Relaxed structures: P63/mmc Tm(0001) on R-3m PtCoO2(0001)

4 cells of Tm(0001) on 7 of PtCoO2(0001), with [2-1-10] along [41-50]; the film is strained by +5.0% and +5.0% in the plane and −3.1% along its normal. The learned potential PET-MAD placed the film on the substrate, for up to three pairs of terminations. DFT then relaxed up to 6 Å on each side of the interface, with the rest of the substrate held and the rest of the film rigid, and the same atoms of each slab alone.

The interface (Co14O28Pt14Tm20), relaxed in r2SCAN+rVV10:
76
Lattice="-1.4077 7.3145 0 -5.6307 -4.8763 0 0 0 38.4" pbc="T T F"
O -5.628 -1.626 7.43
O -2.813 -1.626 7.43
O -4.221 0.813 7.43
O -1.405 0.813 7.43
O -5.628 3.251 7.43
O -2.813 3.251 7.43
O -1.405 5.689 7.43
Co -5.629 -3.252 8.3
Co -4.221 -0.813 8.3
Co -1.406 -0.813 8.3
Co -5.629 1.625 8.3
Co -2.814 1.625 8.3
Co -4.221 4.063 8.3
Co -1.406 4.063 8.3
O -4.221 -2.44 9.296
O -5.629 -0.002 9.296
O -2.814 -0.002 9.296
O -7.037 2.436 9.296
O -4.221 2.436 9.296
O -1.406 2.436 9.296
O -2.814 4.874 9.296
Pt -4.223 -2.439 11.267
Pt -5.631 -0.001 11.267
Pt -2.816 -0.001 11.267
Pt -4.223 2.437 11.267
Pt -1.408 2.437 11.267
Pt -2.816 4.875 11.267
Pt -1.408 7.313 11.267
O -5.623 -4.867 13.259
O -4.233 -2.447 13.27
O -5.619 -0.002 13.27
O -2.831 -0.001 13.26
O -4.223 2.439 13.279
O -1.413 2.45 13.27
O -2.813 4.861 13.26
Co -2.826 -1.641 14.224
Co -1.415 0.827 14.22
Co -1.394 5.683 14.221
Co -5.631 -1.626 14.251
Co -4.227 0.813 14.26
Co -5.633 3.252 14.26
Co -2.815 3.251 14.263
O -1.411 -0.826 15.084
O -5.654 -3.246 15.197
O -4.217 -0.832 15.205
O -5.639 1.64 15.207
O -2.827 1.617 15.205
O -4.207 4.062 15.218
O -1.393 4.085 15.209
Pt -1.385 -0.642 17.162
Pt -4.087 -1.189 17.512
Pt -3.153 1.372 17.519
Pt -0.413 1.849 17.523
Pt -5.756 2.098 17.548
Pt -3.797 4.028 17.545
Pt -1.124 4.451 17.532
Tm -4.281 -3.278 19.491
Tm -1.483 -1.133 19.547
Tm -4.924 0.397 19.475
Tm -2.098 2.78 19.476
Tm -5.647 -1.712 22.547
Tm -2.836 0.692 22.507
Tm -6.365 1.923 22.52
Tm -3.556 4.345 22.527
Tm -4.247 -3.355 25.212
Tm -1.432 -0.917 25.212
Tm -4.951 0.303 25.212
Tm -2.136 2.741 25.212
Tm -5.653 -1.732 28.01
Tm -2.838 0.706 28.01
Tm -6.357 1.925 28.01
Tm -3.542 4.363 28.01
Tm -4.246 -3.366 30.698
Tm -1.431 -0.928 30.698
Tm -4.95 0.291 30.698
Tm -2.134 2.729 30.698

The strained slab of P63/mmc Tm(0001) alone (Tm20), relaxed in r2SCAN+rVV10:
20
Lattice="-1.4077 7.3145 0 -5.6307 -4.8763 0 0 0 24" pbc="T T F"
Tm -4.237 -3.393 6.727
Tm -1.42 -0.957 6.724
Tm -4.944 0.264 6.723
Tm -2.126 2.706 6.723
Tm -5.649 -1.774 9.322
Tm -2.833 0.663 9.32
Tm -6.352 1.881 9.323
Tm -3.536 4.32 9.323
Tm -4.238 -3.393 12.014
Tm -1.422 -0.955 12.014
Tm -4.942 0.264 12.014
Tm -2.126 2.702 12.014
Tm -5.643 -1.77 14.811
Tm -2.828 0.668 14.811
Tm -6.347 1.887 14.811
Tm -3.532 4.325 14.811
Tm -4.236 -3.404 17.499
Tm -1.421 -0.966 17.499
Tm -4.94 0.253 17.499
Tm -2.125 2.691 17.499
